Relaxed structures: I-42m Ag2ZnSnS4(103) on I-42d CuInSe2(101)

2 cells of Ag2ZnSnS4(103) on 3 of CuInSe2(101), with [010] along [1-3-1]; the film is strained by +2.9% and −1.5% in the plane and −0.6% along its normal. The learned potential PET-MAD placed the film on the substrate, for up to three pairs of terminations. DFT then relaxed up to 6 Å on each side of the interface, with the rest of the substrate held and the rest of the film rigid, and the same atoms of each slab alone.

The interface (28 Ag, 30 Cu, 30 In, 56 S, 60 Se, 14 Sn and 14 Zn atoms), relaxed in r2SCAN+rVV10:
232
Lattice="8.6791 6.4874 0 -8.6791 6.4874 0 0 0 61.44" pbc="T T F"
Se -4.401 5.8 6.863
Se 1.385 5.8 6.863
Se 7.171 5.8 6.863
Se -1.185 3.359 8.031
Se -4.078 9.846 8.031
Se 1.708 9.846 8.031
In -5.349 7.661 8.239
In 0.437 7.661 8.239
In 6.223 7.661 8.239
In -2.87 5.156 8.806
In 2.916 5.156 8.806
In 0.023 11.643 8.806
Se -7.359 7.267 9.767
Se -1.573 7.267 9.767
Se 4.214 7.267 9.767
Cu -0.144 2.715 10.088
Cu -3.037 9.202 10.088
Cu 2.749 9.202 10.088
Se -4.494 4.567 10.801
Se 1.292 4.567 10.801
Se -1.601 11.055 10.801
Cu -5.768 6.517 11.43
Cu 0.018 6.517 11.43
Cu 5.804 6.517 11.43
Se -1.458 1.921 11.958
Se -4.351 8.408 11.958
Se 1.434 8.408 11.958
In -2.893 3.944 12.752
In 2.893 3.944 12.752
In 0 10.431 12.752
Se -7.058 5.888 13.399
Se -1.272 5.888 13.399
Se 4.514 5.888 13.399
In 0 1.345 14.047
In -2.893 7.833 14.047
In 2.893 7.833 14.047
Se -4.34 3.368 14.851
Se 1.446 3.368 14.851
Se -1.446 9.855 14.851
Cu -5.786 5.234 15.342
Cu 0 5.234 15.342
Cu 5.786 5.234 15.342
Se -4.514 7.178 15.989
Se 1.272 7.178 15.989
Se 7.058 7.178 15.989
Cu -2.893 2.635 16.636
Cu 2.893 2.635 16.636
Cu 0 9.123 16.636
Se -1.447 4.502 17.127
Se 4.34 4.502 17.127
Se 1.446 10.989 17.127
In 0 0.037 17.931
In -2.893 6.524 17.931
In 2.893 6.524 17.931
Se 1.621 1.981 18.578
Se -1.272 8.469 18.578
Se 4.514 8.469 18.578
In 0 3.926 19.226
In -2.893 10.413 19.226
In 2.893 10.413 19.226
Se -4.34 5.948 20.029
Se 1.447 5.948 20.029
Se 7.233 5.948 20.029
Cu -5.786 7.814 20.52
Cu 0 7.814 20.52
Cu 5.786 7.814 20.52
Se -1.621 3.271 21.168
Se 4.165 3.271 21.168
Se 1.272 9.759 21.168
Cu -2.893 5.216 21.815
Cu 2.893 5.216 21.815
Cu 0 11.703 21.815
Se -7.233 7.082 22.306
Se -1.446 7.082 22.306
Se 4.339 7.082 22.306
In 0 2.617 23.11
In -2.893 9.104 23.11
In 2.893 9.104 23.11
Se -4.165 4.561 23.757
Se 1.621 4.561 23.757
Se -1.272 11.049 23.757
In -5.786 6.506 24.404
In 0 6.506 24.404
In 5.786 6.506 24.404
Se -1.446 2.041 25.208
Se -4.339 8.528 25.208
Se 1.447 8.528 25.208
Cu -2.893 3.907 25.699
Cu 2.893 3.907 25.699
Cu 0 10.395 25.699
Se -7.407 5.852 26.347
Se -1.621 5.852 26.347
Se 4.165 5.851 26.347
Cu -0.02 1.289 26.988
Cu -2.92 7.768 27.006
Cu 2.907 7.81 27.007
Se 1.434 3.143 27.449
Se -1.507 9.68 27.43
Se 4.405 9.64 27.525
In -0.011 5.144 28.312
In -5.756 5.172 28.254
In 5.78 5.227 28.255
Se 7.402 7.111 28.924
Se 1.498 7.213 28.891
Se -4.099 7.077 28.995
In 2.923 2.582 29.528
In -0.117 9.158 29.553
In -2.873 2.597 29.687
Se 4.109 4.843 30.188
Se 1.517 10.996 30.352
Se -1.304 4.577 30.535
Cu 3.098 7.064 30.568
Cu -0.269 12.571 30.901
Cu -2.986 6.308 31.008
Se 1.232 1.464 31.217
Se -1.726 8.467 31.49
Cu -3.624 9.788 31.693
Se 4.628 8.292 31.818
Cu 2.594 9.428 31.802
Cu -0.047 3.243 32.108
S 7.219 5.808 32.764
S 3.368 3.216 33.129
S -3.826 5.988 33.059
Sn -5.821 7.363 33.199
Sn -0.984 10.026 33.472
S 1.326 9.323 33.636
Ag -3.323 3.575 33.704
S -0.767 2.968 34.214
S 4.027 6.189 34.443
Ag 1.746 7.045 34.495
Zn -0.693 0.624 34.569
S -7.13 6.512 35.033
Zn 4.148 3.97 35.135
Ag -2.528 6.838 35.069
S -2.402 9.418 35.35
Ag 2.265 10.662 35.623
S -0.054 6.344 36.011
S -4.117 3.233 36.082
Sn 0.239 3.951 36.275
Sn 4.673 7.332 36.422
S 6.981 6.608 36.63
S 2.542 3.26 36.719
Ag -5.763 7.194 37.08
Ag -1.306 10.707 37.266
S -3.401 6.49 37.567
S 0.962 9.687 37.606
Zn 1.002 7.349 37.913
Zn -3.267 4.215 38.01
S -1.059 3.456 38.287
S 3.28 6.699 38.287
Ag -0.673 0.981 38.778
Ag 3.666 4.224 38.778
S -6.987 6.681 39.271
S -2.647 9.924 39.271
Sn -2.512 7.523 39.581
Sn 1.827 10.767 39.581
S -4.534 3.573 39.873
S -0.195 6.817 39.873
Ag 0.1 4.336 40.373
Ag 4.439 7.58 40.373
S 2.429 3.456 40.851
S 6.769 6.7 40.851
Zn -6.09 7.64 41.199
Zn -1.75 10.883 41.199
S -3.855 6.938 41.518
S 0.484 10.182 41.518
Ag -3.469 4.463 42.009
Ag 0.871 7.707 42.009
S -1.104 3.676 42.502
S 3.236 6.92 42.502
Sn -0.968 1.275 42.811
Sn 3.371 4.519 42.811
S -7.33 7.056 43.104
S -2.99 10.3 43.104
Ag -2.696 7.819 43.604
Ag 1.644 11.062 43.604
S -4.706 3.695 44.081
S -0.366 6.939 44.081
Zn -0.206 4.635 44.43
Zn 4.133 7.879 44.43
S 2.028 3.934 44.749
S 6.368 7.178 44.749
Ag -6.264 7.946 45.24
Ag -1.925 11.19 45.24
S -3.899 7.159 45.733
S 0.44 10.402 45.733
Sn -3.764 4.758 46.042
Sn 0.576 8.002 46.042
S -1.446 4.051 46.335
S 2.893 7.295 46.335
Ag -1.152 1.571 46.835
Ag 3.188 4.814 46.835
S -7.502 7.178 47.312
S -3.162 10.421 47.312
Zn -3.002 8.118 47.66
Zn 1.338 11.361 47.66
S -5.107 4.173 47.98
S -0.767 7.417 47.98
Ag -0.381 4.942 48.471
Ag 3.959 8.185 48.471
S 1.984 4.154 48.963
S 6.324 7.398 48.963
Sn 2.119 1.753 49.273
Sn 6.459 4.997 49.273
S -4.242 7.534 49.565
S 0.097 10.778 49.565
Ag -3.978 5.052 50.078
Ag 0.362 8.296 50.078
S -1.636 4.205 50.576
S 2.703 7.449 50.576
Zn -1.496 1.893 50.903
Zn 2.843 5.136 50.903
S 0.695 1.048 51.115
S 5.034 4.291 51.115
Ag -3.464 8.236 51.984
Ag 0.875 11.479 51.984
S -5.169 4.497 52.241
S -0.829 7.741 52.241
Sn -0.599 5.333 52.478
Sn 3.74 8.577 52.478
S 1.583 4.234 52.715
S 5.922 7.478 52.715
Ag -6.379 7.886 52.85
Ag -2.04 11.13 52.85
Zn -3.883 5.783 53.721
Zn 0.457 9.026 53.721
Ag -2.099 2.824 54.001
Ag 2.24 6.067 54.001
S -4.486 7.825 54.234
S -0.146 11.069 54.234
S -1.819 5.071 54.579
S 2.52 8.314 54.579

The strained slab of I-42m Ag2ZnSnS4(103) alone (28 Ag, 56 S, 14 Sn and 14 Zn atoms), relaxed in r2SCAN+rVV10:
112
Lattice="8.6791 6.4874 0 -8.6791 6.4874 0 0 0 35.84" pbc="T T F"
S 3.078 2.819 7.072
S 7.417 6.062 7.072
S -3.398 6.02 7.337
S 0.942 9.263 7.337
Sn -5.31 7.202 7.994
Sn -0.97 10.446 7.994
S -0.454 2.998 8.484
S 3.885 6.242 8.483
Ag -2.694 4.047 8.606
Ag 1.646 7.291 8.606
Zn -0.542 0.741 8.928
Zn 3.798 3.985 8.928
S -7 6.253 9.389
S -2.66 9.497 9.388
Ag -2.346 6.911 9.472
Ag 1.993 10.155 9.472
S 0.053 6.377 10.278
S 4.392 9.62 10.278
Sn 0.285 3.972 10.545
Sn 4.625 7.216 10.545
S 2.606 3.317 10.868
S 6.945 6.561 10.868
Ag -5.737 7.319 11.337
Ag -1.398 10.563 11.337
S -3.421 6.446 11.803
S 0.919 9.69 11.803
Zn -3.314 4.131 12.166
Zn 1.026 7.375 12.166
S -1.066 3.443 12.494
S 3.273 6.687 12.494
Ag -0.68 0.968 12.985
Ag 3.66 4.212 12.985
S -6.993 6.668 13.478
S -2.654 9.912 13.478
Sn -2.519 7.511 13.787
Sn 1.821 10.754 13.787
S -4.541 3.561 14.08
S -0.201 6.804 14.08
Ag 0.094 4.323 14.58
Ag 4.433 7.567 14.58
S 2.423 3.443 15.057
S 6.762 6.687 15.057
Zn -6.096 7.627 15.406
Zn -1.757 10.871 15.406
S -3.862 6.926 15.725
S 0.478 10.169 15.725
Ag -3.475 4.451 16.216
Ag 0.864 7.695 16.216
S -1.11 3.663 16.709
S 3.229 6.907 16.709
Sn -0.975 1.263 17.018
Sn 3.365 4.506 17.018
S -7.336 7.044 17.311
S -2.997 10.287 17.311
Ag -2.702 7.806 17.811
Ag 1.637 11.05 17.811
S -4.713 3.682 18.288
S -0.373 6.926 18.288
Zn -0.213 4.622 18.637
Zn 4.127 7.866 18.637
S 2.022 3.921 18.956
S 6.361 7.165 18.956
Ag -6.271 7.934 19.447
Ag -1.931 11.177 19.447
S -3.906 7.146 19.939
S 0.434 10.39 19.939
Sn -3.77 4.745 20.249
Sn 0.569 7.989 20.249
S -1.453 4.039 20.542
S 2.886 7.282 20.542
Ag -1.158 1.558 21.041
Ag 3.181 4.801 21.041
S -7.508 7.165 21.519
S -3.169 10.409 21.519
Zn -3.008 8.105 21.867
Zn 1.331 11.349 21.867
S -5.113 4.16 22.187
S -0.774 7.404 22.187
Ag -0.388 4.929 22.677
Ag 3.952 8.173 22.677
S 1.978 4.141 23.17
S 6.317 7.385 23.17
Sn 2.113 1.741 23.48
Sn 6.453 4.984 23.48
S -4.249 7.522 23.772
S 0.091 10.765 23.772
Ag -3.985 5.04 24.285
Ag 0.355 8.283 24.285
S -1.642 4.193 24.783
S 2.697 7.436 24.783
Zn -1.503 1.88 25.11
Zn 2.837 5.124 25.11
S 0.688 1.035 25.322
S 5.028 4.279 25.322
Ag -3.471 8.223 26.191
Ag 0.869 11.467 26.191
S -5.175 4.484 26.448
S -0.836 7.728 26.448
Sn -0.606 5.32 26.685
Sn 3.734 8.564 26.685
S 1.576 4.221 26.921
S 5.916 7.465 26.921
Ag -6.386 7.874 27.057
Ag -2.046 11.117 27.057
Zn -3.889 5.77 27.928
Zn 0.45 9.014 27.928
Ag -2.106 2.811 28.208
Ag 2.234 6.055 28.208
S -4.492 7.813 28.441
S -0.153 11.057 28.441
S -1.826 5.058 28.786
S 2.514 8.302 28.786

The interface (28 Ag, 30 Cu, 30 In, 56 S, 60 Se, 14 Sn and 14 Zn atoms), relaxed in r2SCAN+rVV10:
232
Lattice="8.6791 6.4874 0 -8.6791 6.4874 0 0 0 61.44" pbc="T T F"
Se 1.609 2.059 6.877
Se -1.284 8.546 6.877
Se 4.502 8.546 6.877
Cu 0.001 0.68 7.65
Cu -2.892 7.167 7.65
Cu 2.894 7.167 7.65
Cu 0.295 3.376 8.245
Cu -2.598 9.863 8.245
Cu 3.188 9.863 8.245
Se -4.482 5.729 8.424
Se 1.304 5.729 8.424
Se 7.09 5.729 8.424
In -5.903 7.874 9.068
In -0.117 7.874 9.068
In 5.669 7.874 9.068
Se -1.355 3.284 9.883
Se -4.248 9.772 9.883
Se 1.538 9.772 9.883
In -2.915 5.309 10.472
In 2.871 5.309 10.472
In -0.022 11.796 10.472
Se -7.224 7.289 11.274
Se -1.438 7.289 11.274
Se 4.348 7.289 11.274
Cu 0 2.654 11.766
Cu -2.893 9.141 11.766
Cu 2.893 9.141 11.766
Se -4.514 4.598 12.414
Se 1.272 4.598 12.414
Se -1.621 11.085 12.414
Cu -5.786 6.542 13.061
Cu 0 6.542 13.061
Cu 5.786 6.542 13.061
Se -1.446 1.922 13.552
Se -4.34 8.409 13.552
Se 1.446 8.409 13.552
In -2.893 3.944 14.356
In 2.893 3.944 14.356
In 0 10.431 14.356
Se -7.058 5.888 15.003
Se -1.272 5.888 15.003
Se 4.514 5.888 15.003
In 0 1.345 15.651
In -2.893 7.833 15.651
In 2.893 7.833 15.651
Se -4.34 3.368 16.454
Se 1.446 3.368 16.454
Se -1.446 9.855 16.454
Cu -5.786 5.234 16.945
Cu 0 5.234 16.945
Cu 5.786 5.234 16.945
Se -4.514 7.178 17.593
Se 1.272 7.178 17.593
Se 7.058 7.178 17.593
Cu -2.893 2.635 18.24
Cu 2.893 2.635 18.24
Cu 0 9.123 18.24
Se -1.447 4.502 18.731
Se 4.34 4.502 18.731
Se 1.446 10.989 18.731
In 0 0.037 19.535
In -2.893 6.524 19.535
In 2.893 6.524 19.535
Se 1.621 1.981 20.182
Se -1.272 8.469 20.182
Se 4.514 8.469 20.182
In 0 3.926 20.829
In -2.893 10.413 20.829
In 2.893 10.413 20.829
Se -4.34 5.948 21.633
Se 1.447 5.948 21.633
Se 7.233 5.948 21.633
Cu -5.786 7.814 22.124
Cu 0 7.814 22.124
Cu 5.786 7.814 22.124
Se -1.621 3.271 22.771
Se 4.165 3.271 22.771
Se 1.272 9.759 22.771
Cu -2.893 5.216 23.419
Cu 2.893 5.216 23.419
Cu 0 11.703 23.419
Se -7.233 7.082 23.91
Se -1.446 7.082 23.91
Se 4.339 7.082 23.91
In 0 2.617 24.714
In -2.893 9.104 24.714
In 2.893 9.104 24.714
Se -4.165 4.561 25.361
Se 1.621 4.561 25.361
Se -1.272 11.049 25.361
In -5.786 6.506 26.008
In 0 6.506 26.008
In 5.786 6.506 26.008
Se -1.529 2.096 26.752
Se -4.325 8.519 26.804
Se 1.472 8.506 26.823
Cu 2.905 3.894 27.298
Cu 0.005 10.368 27.317
Cu -2.936 3.974 27.383
Se -7.474 5.895 27.881
Se -1.538 5.843 27.982
Se 4.208 5.804 27.954
Cu -0.172 1.295 28.551
Cu 2.903 7.742 28.624
Cu -2.894 7.753 28.58
Se 1.34 3.151 28.974
Se -1.363 9.544 29.117
Se 4.273 9.653 29.102
In -5.855 5.181 29.849
In 5.957 5.185 29.847
In 0.114 5.237 29.984
Se -4.099 6.952 30.463
Se 7.242 7.357 30.497
Se 1.845 7.136 30.703
In 2.851 2.267 30.864
In 0.146 9.063 31.27
In -3.24 2.608 31.444
Se 0.865 11.537 31.529
Se 4.329 4.168 31.648
Se -1.634 4.864 31.842
Ag 4.022 6.728 32.74
Ag -0.284 2.996 32.869
S 1.771 1.736 33.137
S 6.379 5.652 33.301
S -0.86 8.477 33.43
S -4.673 5.127 33.462
Zn -2.73 9.875 33.501
Zn -6.827 5.704 33.692
Ag -0.118 5.939 33.823
Ag 4.462 9.292 34.063
S 2.37 5.639 34.543
S -1.826 2.319 34.833
Sn 2.572 3.243 34.955
Ag -3.626 6.264 35.342
S -3.88 8.868 35.263
Ag 0.551 9.401 35.299
Sn 7.07 6.469 35.389
S 0.606 11.994 35.629
S -1.216 5.739 36.168
S 3.063 8.911 36.17
Zn 3.23 6.62 36.534
Zn -1.034 3.504 36.645
S 1.185 2.67 36.857
S 5.411 5.785 37.016
Ag -2.708 9.777 37.335
Ag -6.906 6.801 37.537
S -4.609 5.898 37.789
S -0.339 9.136 37.796
Sn -4.639 3.51 38.163
Sn -0.299 6.753 38.163
S -2.321 2.803 38.455
S 2.018 6.047 38.455
Ag 2.313 3.566 38.955
Ag 6.652 6.81 38.955
S -4.037 9.173 39.433
S 0.303 12.417 39.433
Zn -3.877 6.869 39.781
Zn 0.463 10.113 39.781
S -1.642 6.168 40.101
S 2.697 9.412 40.101
Ag -1.256 3.693 40.591
Ag 3.084 6.937 40.591
S 1.109 2.906 41.084
S 5.449 6.149 41.084
Sn -7.434 6.992 41.394
Sn -3.095 10.236 41.394
S -5.117 6.286 41.686
S -0.777 9.53 41.686
Ag -4.822 3.805 42.186
Ag -0.483 7.049 42.186
S -2.493 2.925 42.664
S 1.847 6.169 42.664
Zn 2.007 3.865 43.012
Zn 6.346 7.109 43.012
S -4.438 9.651 43.331
S -0.098 12.895 43.331
Ag -4.051 7.176 43.822
Ag 0.288 10.42 43.822
S -1.686 6.389 44.315
S 2.653 9.632 44.315
Sn -1.551 3.988 44.625
Sn 2.789 7.231 44.625
S 0.766 3.281 44.917
S 5.106 6.525 44.917
Ag 1.061 0.8 45.417
Ag 5.401 4.044 45.417
S -5.289 6.408 45.895
S -0.949 9.651 45.895
Zn -5.128 4.104 46.243
Zn -0.789 7.348 46.243
S -2.894 3.403 46.562
S 1.446 6.646 46.562
Ag 1.832 4.171 47.053
Ag 6.172 7.415 47.053
S -0.142 0.14 47.546
S 4.197 3.384 47.546
Sn -4.347 7.471 47.855
Sn -0.007 10.714 47.855
S -2.029 6.764 48.148
S 2.31 10.008 48.148
Ag -1.734 4.283 48.648
Ag 2.605 7.527 48.648
S 0.595 3.403 49.125
S 4.934 6.647 49.125
Zn 0.739 1.097 49.48
Zn 5.078 4.341 49.48
S -5.698 6.885 49.801
S -1.359 10.128 49.801
Ag -5.273 4.413 50.29
Ag -0.934 7.657 50.29
S -2.925 3.653 50.77
S 1.414 6.897 50.77
Sn 1.481 4.497 51.111
Sn 5.821 7.741 51.111
S -0.556 0.451 51.332
S 3.784 3.694 51.332
Ag -4.847 7.686 52.113
Ag -0.507 10.93 52.113
S -2.357 6.926 52.281
S 1.982 10.169 52.281
Zn -1.947 4.584 52.722
Zn 2.393 7.828 52.722
Ag 0.867 1.533 53.06
S 0.264 3.998 53.105
Ag 5.207 4.777 53.06
S 4.603 7.241 53.105
Sn -5.261 5.002 53.676
Sn -0.922 8.246 53.676
S -5.958 7.137 54.344
S -1.619 10.38 54.344
S -3.297 4.142 54.557
S 1.043 7.386 54.557

The strained slab of I-42m Ag2ZnSnS4(103) alone (28 Ag, 56 S, 14 Sn and 14 Zn atoms), relaxed in r2SCAN+rVV10:
112
Lattice="8.6791 6.4874 0 -8.6791 6.4874 0 0 0 35.84" pbc="T T F"
S 1.981 2.232 7.09
S 6.321 5.475 7.09
S -4.67 5.556 7.33
S -0.331 8.8 7.33
Ag -0.273 2.58 7.637
Ag 4.066 5.824 7.637
Zn -6.546 6.538 7.932
Zn -2.207 9.781 7.932
Ag -4.979 3.75 8.774
Ag -0.64 6.994 8.774
S -2.237 2.42 8.915
S 2.103 5.664 8.915
Sn 2.587 3.291 9.192
Sn 6.927 6.534 9.192
S -3.796 8.978 9.446
S 0.543 12.222 9.446
Ag -3.809 6.344 9.547
Ag 0.531 9.588 9.547
S -1.365 5.597 10.527
S 2.974 8.841 10.527
Zn -1.045 3.305 10.754
Zn 3.294 6.548 10.754
S 1.192 2.594 11.067
S 5.531 5.838 11.067
Ag -7.031 6.591 11.586
Ag -2.691 9.835 11.586
S -4.668 5.878 12.012
S -0.328 9.122 12.012
Sn -4.614 3.479 12.378
Sn -0.275 6.723 12.378
S -2.297 2.773 12.671
S 2.042 6.017 12.671
Ag 2.337 3.536 13.171
Ag 6.677 6.779 13.171
S -4.013 9.143 13.648
S 0.327 12.387 13.648
Zn -3.852 6.839 13.996
Zn 0.487 10.083 13.996
S -1.618 6.138 14.316
S 2.722 9.382 14.316
Ag -1.232 3.663 14.807
Ag 3.108 6.907 14.807
S 1.134 2.876 15.299
S 5.473 6.119 15.299
Sn -7.41 6.962 15.609
Sn -3.071 10.206 15.609
S -5.093 6.256 15.901
S -0.753 9.499 15.901
Ag -4.798 3.775 16.401
Ag -0.458 7.019 16.401
S -2.469 2.895 16.879
S 1.871 6.138 16.879
Zn 2.031 3.835 17.227
Zn 6.371 7.078 17.227
S -4.414 9.621 17.547
S -0.074 12.865 17.547
Ag -4.027 7.146 18.037
Ag 0.312 10.39 18.037
S -1.662 6.359 18.53
S 2.678 9.602 18.53
Sn -1.527 3.958 18.84
Sn 2.813 7.201 18.84
S 0.791 3.251 19.132
S 5.13 6.495 19.132
Ag -7.594 7.258 19.632
Ag -3.254 10.501 19.632
S -5.264 6.377 20.11
S -0.925 9.621 20.11
Zn -5.104 4.074 20.458
Zn -0.765 7.318 20.458
S -2.87 3.373 20.777
S 1.47 6.616 20.777
Ag 1.856 4.141 21.268
Ag 6.196 7.385 21.268
S -0.118 0.11 21.761
S 4.221 3.354 21.761
Sn -4.322 7.44 22.071
Sn 0.017 10.684 22.071
S -2.005 6.734 22.363
S 2.335 9.978 22.363
Ag -1.71 4.253 22.863
Ag 2.629 7.497 22.863
S 0.619 3.373 23.341
S 4.959 6.617 23.341
Zn 0.763 1.067 23.696
Zn 5.102 4.311 23.696
S -5.674 6.854 24.016
S -1.335 10.098 24.016
Ag -5.249 4.383 24.505
Ag -0.909 7.626 24.505
S -2.901 3.623 24.985
S 1.438 6.867 24.985
Sn 1.506 4.467 25.327
Sn 5.845 7.71 25.327
S -0.532 0.421 25.547
S 3.808 3.664 25.547
Ag -4.823 7.656 26.328
Ag -0.483 10.9 26.328
S -2.333 6.896 26.496
S 2.006 10.139 26.496
Zn -1.923 4.554 26.938
Zn 2.417 7.798 26.938
Ag 0.892 1.503 27.275
S 0.288 3.967 27.32
Ag 5.231 4.747 27.275
S 4.628 7.211 27.32
Sn -5.237 4.972 27.891
Sn -0.897 8.216 27.891
S -5.934 7.107 28.559
S -1.595 10.35 28.559
S -3.273 4.112 28.772
S 1.067 7.356 28.772

The interface (28 Ag, 30 Cu, 30 In, 56 S, 60 Se, 14 Sn and 14 Zn atoms), relaxed in r2SCAN+rVV10:
232
Lattice="8.6791 6.4874 0 -8.6791 6.4874 0 0 0 61.44" pbc="T T F"
Se -4.401 5.8 6.688
Se 1.385 5.8 6.688
Se 7.171 5.8 6.688
Se -1.185 3.359 7.856
Se -4.078 9.846 7.856
Se 1.708 9.846 7.856
In -5.349 7.661 8.064
In 0.437 7.661 8.064
In 6.223 7.661 8.064
In -2.87 5.156 8.63
In 2.916 5.156 8.63
In 0.023 11.643 8.63
Se -7.359 7.267 9.591
Se -1.573 7.267 9.591
Se 4.214 7.267 9.591
Cu -0.144 2.715 9.913
Cu -3.037 9.202 9.913
Cu 2.749 9.202 9.913
Se -4.494 4.567 10.626
Se 1.292 4.567 10.626
Se -1.601 11.055 10.626
Cu -5.768 6.517 11.255
Cu 0.018 6.517 11.255
Cu 5.804 6.517 11.255
Se -1.458 1.921 11.782
Se -4.351 8.408 11.782
Se 1.434 8.408 11.782
In -2.893 3.944 12.577
In 2.893 3.944 12.577
In 0 10.431 12.577
Se -7.058 5.888 13.224
Se -1.272 5.888 13.224
Se 4.514 5.888 13.224
In 0 1.345 13.871
In -2.893 7.833 13.871
In 2.893 7.833 13.871
Se -4.34 3.368 14.675
Se 1.446 3.368 14.675
Se -1.446 9.855 14.675
Cu -5.786 5.234 15.166
Cu 0 5.234 15.166
Cu 5.786 5.234 15.166
Se -4.514 7.178 15.814
Se 1.272 7.178 15.814
Se 7.058 7.178 15.814
Cu -2.893 2.635 16.461
Cu 2.893 2.635 16.461
Cu 0 9.123 16.461
Se -1.447 4.502 16.952
Se 4.34 4.502 16.952
Se 1.446 10.989 16.952
In 0 0.037 17.756
In -2.893 6.524 17.756
In 2.893 6.524 17.756
Se 1.621 1.981 18.403
Se -1.272 8.469 18.403
Se 4.514 8.469 18.403
In 0 3.926 19.05
In -2.893 10.413 19.05
In 2.893 10.413 19.05
Se -4.34 5.948 19.854
Se 1.447 5.948 19.854
Se 7.233 5.948 19.854
Cu -5.786 7.814 20.345
Cu 0 7.814 20.345
Cu 5.786 7.814 20.345
Se -1.621 3.271 20.992
Se 4.165 3.271 20.992
Se 1.272 9.759 20.992
Cu -2.893 5.216 21.64
Cu 2.893 5.216 21.64
Cu 0 11.703 21.64
Se -7.233 7.082 22.131
Se -1.446 7.082 22.131
Se 4.339 7.082 22.131
In 0 2.617 22.934
In -2.893 9.104 22.934
In 2.893 9.104 22.934
Se -4.165 4.561 23.582
Se 1.621 4.561 23.582
Se -1.272 11.049 23.582
In -5.786 6.506 24.229
In 0 6.506 24.229
In 5.786 6.506 24.229
Se -1.446 2.041 25.033
Se -4.339 8.528 25.033
Se 1.447 8.528 25.033
Cu -2.893 3.907 25.524
Cu 2.893 3.907 25.524
Cu 0 10.395 25.524
Se -7.407 5.852 26.171
Se -1.621 5.852 26.171
Se 4.165 5.851 26.171
Cu 0.015 1.315 26.784
Cu -2.884 7.805 26.823
Cu 2.886 7.793 26.825
Se 1.448 3.178 27.269
Se 4.333 9.658 27.304
Se -1.404 9.632 27.37
In 0.116 5.258 28.017
In 5.702 5.085 28.129
In -5.815 5.161 28.151
Se 7.347 7.032 28.624
Se -4.332 7.248 28.688
Se 1.69 7.192 28.843
In -2.824 2.565 29.343
In 2.756 2.685 29.496
In -0.027 9.048 29.545
Se -1.555 4.767 29.939
Cu -8.407 6.393 30.191
Cu -2.645 6.818 30.201
Se 4.27 4.699 30.302
Se 1.585 10.956 30.368
Cu 3.279 6.91 30.589
Se 0.986 1.91 31.159
Se -1.612 8.444 31.486
Cu -0.2 3.828 31.63
Se 4.819 8.441 31.631
Cu 2.594 9.294 31.784
Cu -2.855 10.407 31.938
Ag -2.697 3.914 32.981
S -0.501 5.153 33.332
S -4.507 8.518 33.311
S 1.727 8.098 33.432
Zn -0.478 7.584 33.513
Ag 1.846 1.523 33.574
S 6.057 5.183 33.74
Ag 6.232 7.671 33.873
Zn 4.159 4.143 34.288
Ag 2.232 10.211 34.534
S -4.187 4.876 34.809
S -0.078 1.669 34.982
Sn 0.27 4.058 35.346
Sn -3.899 7.251 35.265
S -1.608 8.025 35.52
Ag 2.92 7.531 35.558
S 2.527 4.936 35.653
Ag -1.507 10.58 35.661
S 5.274 8.066 36.342
S 0.879 11.299 36.372
Zn -3.329 3.854 36.759
Zn -7.638 7.096 36.77
S -5.403 7.87 37.081
S -1.158 4.691 37.186
Ag 3.775 3.828 37.605
Ag -0.518 7.136 37.642
S 6.111 4.605 38.01
S 1.825 7.858 37.981
Sn 6.149 6.998 38.36
Sn 1.809 10.242 38.36
S -0.213 1.217 38.653
S -4.552 4.461 38.653
Ag 0.082 3.698 39.153
Ag -4.257 6.942 39.153
S 2.411 4.578 39.63
S -1.928 7.822 39.63
Zn 2.572 6.882 39.978
Zn -1.768 10.126 39.978
S 4.806 7.583 40.298
S 0.466 10.827 40.298
Ag -3.487 3.571 40.788
Ag -7.826 6.814 40.788
S -1.121 4.358 41.281
S -5.461 7.602 41.281
Sn 3.353 3.515 41.591
Sn -0.986 6.759 41.591
S 1.331 7.465 41.883
S -3.008 10.709 41.883
Ag 5.965 6.703 42.383
Ag 1.626 9.946 42.383
S -0.384 1.095 42.861
S -4.724 4.339 42.861
Zn -0.224 3.399 43.209
Zn -4.564 6.643 43.209
S 2.01 4.1 43.529
S -2.329 7.344 43.529
Ag 2.397 6.575 44.019
Ag -1.943 9.819 44.019
S 4.762 7.363 44.512
S 0.422 10.607 44.512
Sn -3.782 3.276 44.822
Sn -8.121 6.52 44.822
S -1.464 3.983 45.114
S -5.804 7.226 45.114
Ag 3.17 3.22 45.614
Ag -1.17 6.464 45.614
S 1.16 7.344 46.092
S -3.18 10.587 46.092
Zn 5.659 6.404 46.44
Zn 1.32 9.648 46.44
S -0.785 0.618 46.759
S -5.125 3.861 46.759
Ag -0.399 3.093 47.25
Ag -4.738 6.336 47.25
S 1.966 3.88 47.743
S -2.373 7.124 47.743
Sn 2.102 6.281 48.053
Sn -2.238 9.524 48.053
S 4.419 6.987 48.345
S 0.079 10.231 48.345
Ag -3.965 2.981 48.845
Ag -8.305 6.225 48.845
S -1.636 3.861 49.323
S -5.976 7.105 49.323
Zn 2.847 2.923 49.678
Zn -1.492 6.167 49.678
S 0.75 6.867 49.998
S -3.59 10.111 49.998
Ag 5.515 6.095 50.487
Ag 1.175 9.339 50.487
S 7.862 6.854 50.967
S 3.523 10.098 50.967
Sn -0.75 2.767 51.309
Sn -5.089 6.011 51.309
S 1.553 3.57 51.529
S -2.787 6.813 51.529
Ag 1.601 6.065 52.31
Ag -2.738 9.309 52.31
S 4.091 6.826 52.478
S -0.249 10.069 52.478
Zn 4.502 9.167 52.92
Zn 0.162 12.411 52.92
Ag 2.976 2.487 53.257
S -1.967 3.267 53.302
Ag -1.364 5.731 53.257
S -6.307 6.51 53.302
Sn 5.527 5.505 53.873
Sn 1.187 8.749 53.873
S 0.49 6.615 54.541
S -3.85 9.858 54.541
S 7.491 6.365 54.754
S 3.151 9.609 54.754
